Relaxed structures: P42/mnm MoO2(001) on Ia-3 Sc2O3(100)

4 cells of MoO2(001) on 1 of Sc2O3(100), with [010] along [001]; the film is strained by +0.2% and +0.2% in the plane and +0.2% along its normal. The learned potential PET-MAD placed the film on the substrate, for up to three pairs of terminations. DFT then relaxed up to 6 Å on each side of the interface, with the rest of the substrate held and the rest of the film rigid, and the same atoms of each slab alone.

The interface (36 Mo, 168 O and 64 Sc atoms), relaxed in r2SCAN+rVV10:
268
Lattice="9.8413 0 0 0 9.8413 0 0 0 46.08" pbc="T T F"
O 6.272 3.726 6.886
O 8.486 6.121 6.884
Sc 5.436 2.523 8.044
Sc 7.379 4.925 8.002
Sc 9.33 7.316 8.048
Sc 2.461 0.001 8.454
O 3.631 1.706 8.733
O 1.294 8.139 8.731
O 6.395 1.089 9.034
O 8.736 3.509 9.04
O 6.023 6.335 9.039
O 8.369 8.752 9.035
O 1.22 0.989 9.54
O 3.703 8.853 9.541
O 6.046 3.674 9.556
O 8.712 6.167 9.556
Sc 7.507 2.391 10.207
Sc 7.256 7.45 10.208
Sc 5.036 0.363 10.312
Sc 9.727 9.479 10.314
Sc 2.496 2.328 10.406
Sc 9.573 4.614 10.427
Sc 5.191 5.227 10.428
Sc 2.428 7.515 10.408
O 3.816 3.744 11.233
O 1.106 6.099 11.232
O 8.817 1.152 11.291
O 5.946 8.691 11.292
O 1.144 3.413 11.542
O 3.778 6.429 11.543
O 3.425 1.072 11.613
O 1.496 8.77 11.614
O 6.117 1.499 11.742
O 8.262 3.804 11.694
O 6.502 6.04 11.693
O 8.647 8.345 11.741
Sc 7.38 0 12.445
Sc 2.46 4.919 12.359
Sc 9.483 2.446 12.776
Sc 4.604 2.463 12.77
Sc 0.318 7.379 12.77
Sc 5.28 7.397 12.775
Sc 2.46 0 13.145
Sc 7.38 4.921 13.177
O 1.17 1.522 13.835
O 6.091 3.399 13.835
O 8.671 6.442 13.835
O 3.75 8.32 13.835
O 8.32 1.066 13.94
O 3.399 3.855 13.94
O 1.522 5.987 13.94
O 6.442 8.775 13.94
O 3.855 1.17 14.291
O 8.775 3.75 14.291
O 5.987 6.091 14.291
O 1.066 8.671 14.291
Sc 0 0.351 15.23
Sc 2.46 2.46 15.23
Sc 7.381 2.46 15.23
Sc 4.921 4.57 15.23
Sc 0 5.272 15.23
Sc 2.46 7.381 15.23
Sc 7.381 7.381 15.23
Sc 4.921 9.49 15.23
O 5.987 1.17 16.169
O 1.066 3.75 16.169
O 3.855 6.091 16.169
O 8.775 8.671 16.169
O 1.522 1.066 16.52
O 6.442 3.855 16.52
O 8.32 5.987 16.52
O 3.399 8.775 16.52
O 8.671 1.522 16.624
O 3.75 3.399 16.624
O 1.17 6.442 16.624
O 6.091 8.32 16.624
Sc 7.381 0 17.339
Sc 2.46 4.921 17.339
Sc 0.351 2.46 17.69
Sc 5.272 2.46 17.69
Sc 4.57 7.381 17.69
Sc 9.49 7.381 17.69
Sc 2.46 0 18.041
Sc 7.381 4.921 18.041
O 3.75 1.522 18.756
O 8.671 3.399 18.756
O 6.091 6.442 18.756
O 1.17 8.32 18.756
O 6.442 1.066 18.86
O 1.522 3.855 18.86
O 3.399 5.987 18.86
O 8.32 8.775 18.86
O 1.066 1.17 19.211
O 5.987 3.75 19.211
O 8.775 6.091 19.211
O 3.855 8.671 19.211
Sc 4.921 0.351 20.15
Sc 2.46 2.46 20.15
Sc 7.381 2.46 20.15
Sc 0 4.57 20.15
Sc 4.921 5.272 20.15
Sc 2.46 7.381 20.15
Sc 7.381 7.381 20.15
Sc 0 9.49 20.15
O 8.775 1.17 21.089
O 3.855 3.75 21.089
O 1.066 6.091 21.089
O 5.987 8.671 21.089
O 3.399 1.066 21.44
O 8.32 3.855 21.44
O 6.442 5.987 21.44
O 1.522 8.775 21.44
O 6.091 1.522 21.545
O 1.17 3.399 21.545
O 3.75 6.442 21.545
O 8.671 8.32 21.545
Sc 7.381 0 22.157
Sc 2.461 4.921 22.304
Sc 9.533 2.433 22.612
Sc 4.564 2.487 22.608
Sc 0.357 7.354 22.608
Sc 5.229 7.409 22.612
Sc 2.461 -0.001 22.983
Sc 7.381 4.92 22.969
O 8.31 1.003 23.663
O 6.452 8.84 23.663
O 1.259 1.511 23.799
O 6.026 3.51 23.779
O 3.402 3.826 23.815
O 1.52 6.015 23.815
O 8.737 6.33 23.778
O 3.663 8.331 23.799
O 8.698 3.636 24.05
O 6.064 6.205 24.047
O 3.956 1.162 24.094
O 0.967 8.68 24.093
Sc 7.256 2.251 24.865
Sc 7.507 7.59 24.863
Sc 9.829 0.39 25.075
Sc 4.902 4.854 25.09
Sc 0.02 4.988 25.09
Sc 4.933 9.451 25.08
Sc 2.752 2.445 25.198
Sc 2.171 7.397 25.2
O 1.315 3.612 25.749
O 3.608 6.229 25.749
O 8.564 1.628 26.076
O 6.197 8.211 26.075
O 5.944 1.063 26.181
O 8.815 8.774 26.168
O 4.021 3.658 26.61
O 0.904 6.184 26.608
O 1.086 0.901 26.772
O 8.869 4.309 26.788
O 5.896 5.532 26.788
O 3.835 8.939 26.773
Sc 2.462 4.921 27.079
Sc 7.384 9.84 27.103
Sc 9.814 2.577 27.342
Sc 4.95 7.265 27.344
Mo 4.622 0.231 28.3
O 3.406 1.509 28.332
O 6.473 3.287 28.276
Mo 5.217 4.508 28.298
Mo 9.55 5.333 28.298
O 8.295 6.555 28.277
O 1.519 8.332 28.333
Mo 0.304 9.612 28.302
O 8.573 1.175 28.427
O 1.348 3.756 28.357
O 3.573 6.087 28.357
O 6.194 8.668 28.426
O 8.769 3.877 29.478
O 5.998 5.966 29.476
O 1.094 1.07 29.555
O 5.943 1.125 29.61
O 3.899 3.768 29.607
O 1.026 6.074 29.609
O 8.824 8.719 29.612
O 3.832 8.773 29.555
Mo 7.476 2.34 29.748
Mo 2.383 2.555 29.738
Mo 2.541 7.288 29.738
Mo 7.291 7.503 29.749
O 6.365 3.525 30.936
Mo 4.978 4.862 30.939
Mo 9.787 4.982 30.94
O 8.401 6.318 30.936
Mo 4.87 0.07 30.975
O 8.534 1.324 31.023
O 3.493 1.401 30.952
O 1.316 3.599 30.996
O 3.61 6.245 30.995
O 1.432 8.442 30.953
O 6.232 8.518 31.022
Mo 0.054 9.773 30.98
Mo 7.421 2.442 32.235
Mo 2.428 2.489 32.232
Mo 2.498 7.354 32.232
Mo 7.345 7.401 32.235
O 1.081 1.074 32.3
O 5.994 1.078 32.297
O 3.854 3.862 32.287
O 8.779 3.854 32.286
O 1.071 5.982 32.287
O 5.986 5.989 32.286
O 3.845 8.77 32.299
O 8.771 8.764 32.298
Mo 0.003 0 33.653
Mo 4.924 0 33.653
O 3.535 1.392 33.653
O 8.456 1.392 33.653
O 1.39 3.532 33.652
O 6.31 3.532 33.652
Mo 0.003 4.921 33.653
Mo 4.924 4.921 33.653
O 3.535 6.313 33.653
O 8.456 6.313 33.653
O 1.39 8.453 33.652
O 6.31 8.453 33.652
O 1.064 1.062 35.054
O 5.985 1.062 35.054
O 3.86 3.86 35.056
O 8.78 3.86 35.056
O 1.064 5.982 35.054
O 5.985 5.982 35.054
O 3.86 8.78 35.056
O 8.78 8.78 35.056
Mo 2.464 2.461 35.23
Mo 7.385 2.461 35.23
Mo 2.464 7.381 35.23
Mo 7.385 7.381 35.23
O 3.546 1.381 36.465
O 8.467 1.381 36.465
O 1.379 3.538 36.466
O 6.3 3.538 36.466
Mo 0.005 4.919 36.46
Mo 4.926 4.919 36.46
O 3.546 6.302 36.465
O 8.467 6.302 36.465
O 1.379 8.459 36.466
O 6.3 8.459 36.466
Mo 0.005 9.84 36.46
Mo 4.926 9.84 36.46
O 1.096 1.088 37.749
O 6.016 1.088 37.749
O 3.832 3.835 37.748
O 8.752 3.835 37.748
O 1.096 6.008 37.749
O 6.016 6.008 37.749
O 3.832 8.755 37.748
O 8.752 8.755 37.748
Mo 2.468 2.459 37.792
Mo 7.388 2.459 37.792
Mo 2.468 7.38 37.792
Mo 7.388 7.38 37.792
Mo 0.002 0 38.899
Mo 4.923 0 38.899
Mo 0.002 4.921 38.899
Mo 4.923 4.921 38.899
O 3.62 1.314 39.144
O 8.54 1.314 39.144
O 1.309 3.616 39.143
O 6.229 3.616 39.143
O 3.62 6.234 39.144
O 8.54 6.234 39.144
O 1.309 8.537 39.143
O 6.229 8.537 39.143

The strained slab of P42/mnm MoO2(001) alone (36 Mo and 72 O atoms), relaxed in r2SCAN+rVV10:
108
Lattice="9.8413 0 0 0 9.8413 0 0 0 24" pbc="T T F"
O 3.603 1.305 6.597
O 8.523 1.305 6.598
O 1.298 3.607 6.598
O 6.219 3.608 6.598
O 3.603 6.226 6.597
O 8.523 6.226 6.598
O 1.298 8.528 6.598
O 6.219 8.528 6.598
Mo 4.91 4.916 6.781
Mo 9.831 4.916 6.781
Mo 4.91 9.837 6.781
Mo 9.831 9.837 6.781
O 1.074 1.079 7.938
O 5.995 1.079 7.938
O 3.825 3.832 7.938
O 8.746 3.832 7.938
O 1.074 6 7.938
O 5.995 6 7.938
O 3.825 8.753 7.938
O 8.746 8.753 7.938
Mo 2.45 2.456 7.953
Mo 7.37 2.456 7.952
Mo 2.45 7.377 7.953
Mo 7.37 7.377 7.953
O 3.533 1.373 9.248
O 8.453 1.373 9.248
O 1.367 3.538 9.248
O 6.287 3.538 9.248
O 3.533 6.294 9.248
O 8.453 6.294 9.248
O 1.367 8.459 9.248
O 6.287 8.459 9.248
Mo 4.91 4.916 9.325
Mo 9.831 4.916 9.325
Mo 4.91 9.837 9.325
Mo 9.831 9.837 9.325
Mo 2.45 2.456 10.508
Mo 7.37 2.456 10.508
Mo 2.45 7.376 10.508
Mo 7.37 7.376 10.508
O 1.073 1.077 10.616
O 5.994 1.077 10.616
O 3.826 3.835 10.616
O 8.747 3.835 10.616
O 1.073 5.998 10.616
O 5.994 5.998 10.616
O 3.826 8.755 10.616
O 8.747 8.755 10.616
O 3.523 1.387 11.958
O 8.443 1.387 11.958
O 1.377 3.527 11.956
O 6.298 3.527 11.956
Mo 4.911 4.915 11.958
Mo 9.832 4.915 11.958
O 3.523 6.308 11.958
O 8.443 6.308 11.958
O 1.377 8.448 11.956
O 6.298 8.448 11.956
Mo 4.911 9.836 11.958
Mo 9.832 9.836 11.958
O 1.052 1.056 13.359
O 5.972 1.056 13.359
O 3.847 3.854 13.36
O 8.768 3.854 13.36
O 1.052 5.977 13.359
O 5.972 5.977 13.359
O 3.847 8.775 13.36
O 8.768 8.775 13.36
Mo 2.451 2.455 13.534
Mo 7.372 2.455 13.534
Mo 2.451 7.376 13.534
Mo 7.372 7.376 13.534
O 3.533 1.376 14.77
O 8.454 1.376 14.77
O 1.366 3.533 14.771
O 6.287 3.533 14.771
Mo 4.913 4.914 14.764
Mo 9.833 4.914 14.764
O 3.533 6.296 14.77
O 8.454 6.296 14.77
O 1.366 8.453 14.771
O 6.287 8.453 14.771
Mo 4.913 9.835 14.764
Mo 9.833 9.835 14.764
O 1.083 1.082 16.053
O 6.003 1.082 16.053
Mo 2.455 2.454 16.096
Mo 7.376 2.454 16.096
O 3.819 3.829 16.052
O 8.739 3.829 16.052
O 1.083 6.003 16.053
O 6.003 6.003 16.053
Mo 2.455 7.374 16.096
Mo 7.376 7.374 16.096
O 3.819 8.75 16.052
O 8.739 8.75 16.052
Mo 4.91 4.915 17.203
Mo 9.831 4.915 17.203
Mo 4.91 9.836 17.203
Mo 9.831 9.836 17.203
O 3.607 1.308 17.448
O 8.528 1.308 17.448
O 1.296 3.611 17.448
O 6.217 3.611 17.448
O 3.607 6.229 17.448
O 8.528 6.229 17.448
O 1.296 8.532 17.448
O 6.217 8.532 17.448

The interface (36 Mo, 168 O and 64 Sc atoms), relaxed in r2SCAN+rVV10:
268
Lattice="9.8413 0 0 0 9.8413 0 0 0 48" pbc="T T F"
O 8.388 6.138 7.425
Sc 4.569 7.184 8.616
Sc 9.37 7.322 8.588
Sc 7.641 4.934 8.803
Sc 2.415 0.118 8.944
O 1.343 8.156 9.137
O 3.66 1.528 9.431
O 6.145 6.564 9.407
O 8.879 3.501 9.493
O 3.496 5.941 9.526
O 6.584 0.968 9.623
O 3.908 8.7 9.641
O 8.446 8.693 9.587
O 6.215 3.91 9.885
O 1.175 1.056 10.042
O 8.749 6.106 10.082
Sc 5.095 0.454 10.636
Sc 7.415 2.397 10.597
Sc 5.031 5.153 10.828
Sc 2.434 7.289 10.818
Sc 2.573 2.319 10.926
Sc 7.355 7.495 10.889
Sc 9.763 9.535 10.877
Sc 9.694 4.529 10.986
O 1.097 6.072 11.74
O 8.801 1.177 11.802
O 3.891 3.724 11.769
O 5.934 8.697 11.769
O 1.532 8.728 12.048
O 3.427 1.044 12.137
O 1.197 3.401 12.098
O 6.449 6.015 12.12
O 6.106 1.559 12.198
O 8.313 3.835 12.183
O 3.746 6.428 12.191
O 8.649 8.365 12.282
Sc 7.33 0.061 12.932
Sc 2.495 4.914 12.919
Sc 4.619 2.433 13.283
Sc 9.478 2.442 13.285
Sc 0.35 7.385 13.282
Sc 5.262 7.389 13.264
Sc 7.369 4.925 13.642
Sc 2.473 9.826 13.619
O 1.17 1.522 14.336
O 6.091 3.399 14.336
O 8.671 6.442 14.336
O 3.75 8.32 14.336
O 8.32 1.066 14.44
O 3.399 3.855 14.44
O 1.522 5.987 14.44
O 6.442 8.775 14.44
O 3.855 1.17 14.791
O 8.775 3.75 14.791
O 5.987 6.091 14.791
O 1.066 8.671 14.791
Sc 0 0.351 15.73
Sc 2.46 2.46 15.73
Sc 7.381 2.46 15.73
Sc 4.921 4.57 15.73
Sc 0 5.272 15.73
Sc 2.46 7.381 15.73
Sc 7.381 7.381 15.73
Sc 4.921 9.49 15.73
O 5.987 1.17 16.669
O 1.066 3.75 16.669
O 3.855 6.091 16.669
O 8.775 8.671 16.669
O 1.522 1.066 17.02
O 6.442 3.855 17.02
O 8.32 5.987 17.02
O 3.399 8.775 17.02
O 8.671 1.522 17.124
O 3.75 3.399 17.124
O 1.17 6.442 17.124
O 6.091 8.32 17.124
Sc 7.381 0 17.839
Sc 2.46 4.921 17.839
Sc 0.351 2.46 18.19
Sc 5.272 2.46 18.19
Sc 4.57 7.381 18.19
Sc 9.49 7.381 18.19
Sc 2.46 0 18.541
Sc 7.381 4.921 18.541
O 3.75 1.522 19.256
O 8.671 3.399 19.256
O 6.091 6.442 19.256
O 1.17 8.32 19.256
O 6.442 1.066 19.36
O 1.522 3.855 19.36
O 3.399 5.987 19.36
O 8.32 8.775 19.36
O 1.066 1.17 19.712
O 5.987 3.75 19.712
O 8.775 6.091 19.712
O 3.855 8.671 19.712
Sc 4.921 0.351 20.651
Sc 2.46 2.46 20.651
Sc 7.381 2.46 20.651
Sc 0 4.57 20.651
Sc 4.921 5.272 20.651
Sc 2.46 7.381 20.651
Sc 7.381 7.381 20.651
Sc 0 9.49 20.651
O 8.775 1.17 21.589
O 3.855 3.75 21.589
O 1.066 6.091 21.589
O 5.987 8.671 21.589
O 3.399 1.066 21.941
O 8.32 3.855 21.941
O 6.442 5.987 21.941
O 1.522 8.775 21.941
O 6.091 1.522 22.045
O 1.17 3.399 22.045
O 3.75 6.442 22.045
O 8.671 8.32 22.045
Sc 7.387 0.024 22.742
Sc 2.485 4.892 22.735
Sc 4.561 2.447 23.11
Sc 9.502 2.434 23.09
Sc 0.342 7.37 23.092
Sc 5.232 7.348 23.153
Sc 7.352 4.935 23.474
Sc 2.514 9.793 23.474
O 1.213 1.445 24.046
O 6.087 3.39 24.181
O 3.389 3.809 24.235
O 1.555 5.986 24.207
O 6.424 8.789 24.241
O 8.331 1.103 24.293
O 8.651 6.412 24.274
O 3.76 8.271 24.449
O 3.923 1.104 24.58
O 8.744 3.719 24.577
O 5.95 6.091 24.638
O 1.083 8.606 24.584
Sc 0.075 0.237 25.449
Sc 0.142 5.152 25.361
Sc 2.502 2.398 25.538
Sc 7.347 2.538 25.506
Sc 4.849 4.545 25.64
Sc 7.324 7.527 25.562
Sc 5.074 9.514 25.573
Sc 2.337 7.27 25.706
O 8.532 8.941 26.267
O 1.058 3.677 26.428
O 3.451 5.737 26.423
O 6.194 1.142 26.544
O 1.48 0.979 26.674
O 0.744 6.394 26.739
O 4.007 2.953 26.763
O 6.533 3.87 26.852
O 6.045 8.336 26.9
Sc 2.012 5.181 27.725
Sc 7.377 9.71 27.75
O 8.642 1.617 27.907
Sc 5.509 2.593 27.911
O 2.81 7.795 27.893
Sc 0.735 2.212 28.018
O 2.135 3.462 28.667
O 8.47 8.271 28.872
O 6.507 1.096 29.44
O 6.428 5.869 29.452
O 4.647 3.517 29.629
O 9.455 3.741 29.589
Mo 3.156 7.512 29.59
O 1.735 1.101 29.663
O 1.772 6.003 29.656
O 4.518 8.758 29.747
Mo 8.084 2.46 29.77
Mo 7.696 7.056 29.901
Mo 3.06 2.47 29.98
O 9.1 1.205 30.844
O 6.989 3.56 30.947
O 4.131 6.321 30.889
O 9.069 6.257 30.949
O 2.104 8.396 30.912
Mo 0.707 4.939 31.039
O 4.169 1.267 31.082
O 2.078 3.575 31.139
Mo 5.538 4.866 31.075
O 6.927 8.358 31.059
Mo 0.752 9.832 31.149
Mo 5.528 9.79 31.076
Mo 8.061 2.407 32.231
O 6.658 1.053 32.297
O 9.453 3.785 32.276
O 6.666 5.982 32.317
O 9.44 8.679 32.296
O 1.736 1.072 32.367
Mo 3.155 2.422 32.424
O 4.527 3.767 32.351
O 1.75 6.003 32.357
O 4.514 8.685 32.379
Mo 8.065 7.353 32.461
Mo 3.147 7.321 32.563
O 9.078 1.355 33.635
O 7.038 3.458 33.64
Mo 5.632 4.846 33.58
Mo 0.668 4.866 33.595
Mo 0.642 9.807 33.617
Mo 5.609 9.807 33.619
O 4.217 1.327 33.733
O 2.069 3.499 33.74
O 4.235 6.224 33.725
O 9.152 6.242 33.715
O 2.048 8.427 33.725
O 6.999 8.448 33.73
O 1.749 1.015 35.056
O 6.67 1.015 35.056
Mo 3.138 2.407 35.056
Mo 8.058 2.407 35.056
O 4.524 3.795 35.054
O 9.445 3.795 35.054
O 1.749 5.935 35.056
O 6.67 5.935 35.056
Mo 3.138 7.327 35.056
Mo 8.058 7.327 35.056
O 4.524 8.716 35.054
O 9.445 8.716 35.054
O 4.199 1.345 36.457
O 9.119 1.345 36.457
O 2.074 3.468 36.458
O 6.994 3.468 36.458
O 4.199 6.266 36.457
O 9.119 6.266 36.457
O 2.074 8.389 36.458
O 6.994 8.389 36.458
Mo 0.678 4.867 36.632
Mo 5.599 4.867 36.632
Mo 0.678 9.788 36.632
Mo 5.599 9.788 36.632
O 1.76 1.026 37.867
O 6.681 1.026 37.867
Mo 3.139 2.408 37.862
Mo 8.06 2.408 37.862
O 4.514 3.79 37.868
O 9.434 3.79 37.868
O 1.76 5.947 37.867
O 6.681 5.947 37.867
Mo 3.139 7.329 37.862
Mo 8.06 7.329 37.862
O 4.514 8.71 37.868
O 9.434 8.71 37.868
O 4.23 1.319 39.151
O 9.151 1.319 39.151
O 2.045 3.493 39.15
O 6.966 3.493 39.15
Mo 0.681 4.869 39.194
Mo 5.602 4.869 39.194
O 4.23 6.24 39.151
O 9.151 6.24 39.151
O 2.045 8.414 39.15
O 6.966 8.414 39.15
Mo 0.681 9.789 39.194
Mo 5.602 9.789 39.194
Mo 3.137 2.407 40.301
Mo 8.058 2.407 40.301
Mo 3.137 7.328 40.301
Mo 8.058 7.328 40.301
O 1.833 1.093 40.546
O 6.754 1.093 40.546
O 4.443 3.711 40.545
O 9.364 3.711 40.545
O 1.833 6.014 40.546
O 6.754 6.014 40.546
O 4.443 8.632 40.545
O 9.364 8.632 40.545
